Relaxed structures from a DFT study of the gas-phase oxidative addition Ru(CH3)Cp(CO) + SiH4 → RuH(SiH3)(CH3)Cp(CO)

They can include metastable forms and fragments. Learned potentials proposed many of the starting structures.

A free molecule (7 C, 12 H, 1 O, 1 Ru and 1 Si atoms, singlet), relaxed in ωB97X-D3(BJ):
22
pbc="F F F"
Ru 0.176 0.064 0.203
C 1.153 1.938 0.496
H 1.259 2.451 -0.472
H 2.152 1.862 0.946
H 0.528 2.558 1.157
C -1.306 -1.002 -1.079
H -1.118 -1.958 -1.567
C -1.084 0.294 -1.655
H -0.672 0.494 -2.643
C -1.513 1.265 -0.712
H -1.451 2.345 -0.841
C -1.986 0.593 0.454
H -2.394 1.064 1.347
C -1.864 -0.818 0.221
H -2.154 -1.611 0.908
C 0.768 -0.25 1.926
O 1.117 -0.43 3.005
H 1.594 0.051 -0.536
Si 1.495 -1.853 -0.219
H 1.69 -2.128 -1.672
H 2.841 -1.882 0.414
H 0.771 -3.048 0.318
